Relaxed structures from a DFT study of atomic Si adsorbed on Si/Ti-terminated C54-TiSi2(131) (axes a < b < c)

They can include metastable forms and reference structures, such as a clean host or a free molecule. Learned potentials proposed many of the starting structures, and made any amorphous part.

A slab (Si49Ti24), relaxed in rev-vdW-DF2 with the first 36 atoms held:
73
Lattice="11.2998 0 0 -0.3276 9.7828 0 0 0 22.5" pbc="T T F"
Ti 2.534 0.134 6.02
Si -0.004 1.211 6
Si 8.731 2.317 6.04
Ti 6.192 3.394 6.02
Si 3.653 4.472 6
Si 1.088 5.578 6.04
Ti 9.849 6.655 6.02
Si 7.311 7.733 6
Si 4.746 8.839 6.04
Si 6.667 0.95 6.576
Si 4.103 2.057 6.615
Ti 1.564 3.134 6.596
Si 10.325 4.211 6.576
Si 7.76 5.317 6.615
Ti 5.221 6.395 6.596
Si 2.682 7.472 6.576
Si 0.117 8.578 6.615
Ti 8.879 9.656 6.596
Si 4.083 0.167 8.302
Si 1.518 1.274 8.342
Ti 10.279 2.351 8.322
Si 7.74 3.428 8.302
Si 5.175 4.535 8.342
Ti 2.636 5.612 8.322
Si 0.098 6.689 8.302
Si 8.832 7.796 8.342
Ti 6.294 8.873 8.322
Si 8.189 1.013 8.918
Ti 5.651 2.09 8.898
Si 3.112 3.168 8.878
Si 0.547 4.274 8.918
Ti 9.308 5.351 8.898
Si 6.769 6.428 8.878
Si 4.204 7.535 8.918
Ti 1.666 8.612 8.898
Si 10.427 9.69 8.878
Si 0.529 2.369 10.613
Si 9.29 3.48 10.613
Si 4.16 5.651 10.606
Si 7.828 8.909 10.623
Si 5.6 0.269 10.693
Ti 3.05 1.327 10.684
Ti 6.701 4.585 10.667
Si 1.602 6.789 10.693
Ti 10.36 7.852 10.675
Ti 9.729 1.032 11.23
Si 7.227 2.157 11.215
Ti 2.079 4.304 11.223
Si 10.881 5.406 11.18
Ti 5.736 7.57 11.201
Si 3.24 8.672 11.182
Si 4.608 3.262 11.298
Si 8.266 6.513 11.29
Si 0.625 9.773 11.29
Si 8.4 4.482 12.839
Ti 7.136 0.291 12.91
Si 4.692 1.309 12.95
Ti 10.815 3.515 12.857
Ti 3.14 6.806 12.883
Si 0.679 7.797 12.942
Si 1.993 2.451 12.964
Si 5.605 5.75 12.969
Si 9.319 8.973 12.997
Si 11.259 1.048 13.506
Ti 6.229 3.354 13.493
Si 3.593 4.329 13.492
Si 1.061 5.393 13.518
Ti 9.81 6.48 13.474
Si 7.264 7.612 13.49
Si 4.732 8.652 13.503
Ti 2.227 9.779 13.461
Si 8.759 2.12 13.567
Si 7.441 5.525 14.773

A slab (Si49Ti24), relaxed in rev-vdW-DF2 with the first 36 atoms held:
73
Lattice="11.2998 0 0 -0.3276 9.7828 0 0 0 22.5" pbc="T T F"
Ti 2.534 0.134 6.02
Si -0.004 1.211 6
Si 8.731 2.317 6.04
Ti 6.192 3.394 6.02
Si 3.653 4.472 6
Si 1.088 5.578 6.04
Ti 9.849 6.655 6.02
Si 7.311 7.733 6
Si 4.746 8.839 6.04
Si 6.667 0.95 6.576
Si 4.103 2.057 6.615
Ti 1.564 3.134 6.596
Si 10.325 4.211 6.576
Si 7.76 5.317 6.615
Ti 5.221 6.395 6.596
Si 2.682 7.472 6.576
Si 0.117 8.578 6.615
Ti 8.879 9.656 6.596
Si 4.083 0.167 8.302
Si 1.518 1.274 8.342
Ti 10.279 2.351 8.322
Si 7.74 3.428 8.302
Si 5.175 4.535 8.342
Ti 2.636 5.612 8.322
Si 0.098 6.689 8.302
Si 8.832 7.796 8.342
Ti 6.294 8.873 8.322
Si 8.189 1.013 8.918
Ti 5.651 2.09 8.898
Si 3.112 3.168 8.878
Si 0.547 4.274 8.918
Ti 9.308 5.351 8.898
Si 6.769 6.428 8.878
Si 4.204 7.535 8.918
Ti 1.666 8.612 8.898
Si 10.427 9.69 8.878
Si 0.508 2.422 10.62
Si 4.176 5.645 10.648
Si 1.66 6.73 10.626
Ti 10.342 7.847 10.642
Si 7.832 8.918 10.632
Si 5.594 0.258 10.689
Ti 3.055 1.316 10.66
Si 9.248 3.532 10.699
Ti 6.702 4.592 10.693
Si 0.932 0.058 11.248
Ti 9.729 1.061 11.203
Si 7.222 2.148 11.189
Si 10.891 5.409 11.214
Ti 5.755 7.564 11.2
Si 3.24 8.664 11.195
Si 4.606 3.243 11.283
Ti 2.089 4.296 11.256
Si 8.266 6.525 11.311
Si 0.648 7.851 12.572
Ti 7.126 0.277 12.894
Si 4.645 1.264 12.946
Ti 10.801 3.534 12.911
Ti 3.108 6.807 12.946
Si 1.976 2.391 12.961
Si 8.344 4.567 12.953
Si 5.621 5.749 12.997
Si 9.272 9.005 12.975
Si 11.233 1.034 13.534
Si 8.731 2.122 13.516
Ti 6.198 3.262 13.456
Si 3.645 4.264 13.475
Ti 9.935 6.562 13.496
Si 7.285 7.569 13.508
Si 4.774 8.609 13.507
Ti 2.19 9.671 13.494
Si 1.153 5.255 13.71
Si 0.972 7.423 14.785
